Relaxed crystal structures

Ta2VB2 (P4/mbm), relaxed in r2SCAN:
{"group": "P4/mbm", "cell": {"a": 5.993, "c": 3.237}, "sites": [["Ta", "4g", 0.1805, 0.6805, 0], ["V", "2b", 0, 0, 0.5], ["B", "4h", 0.3902, 0.8902, 0.5]]}

PaCr2B6 (Immm), relaxed in r2SCAN:
{"group": "Immm", "cell": {"a": 3.053, "b": 6.44, "c": 8.287}, "sites": [["Pa", "2a", 0, 0, 0], ["Cr", "4j", 0.5, 0, 0.3444], ["B", "4h", 0, 0.1437, 0.5], ["B", "8l", 0, 0.239, 0.3046]]}

LiCr2B6 (P6/mmm), relaxed in r2SCAN:
{"group": "P6/mmm", "cell": {"a": 2.952, "c": 9.822}, "sites": [["Li", "1a", 0, 0, 0], ["Cr", "2e", 0, 0, 0.3411], ["B", "4h", "1/3", "2/3", 0.187], ["B", "2d", "1/3", "2/3", 0.5]]}
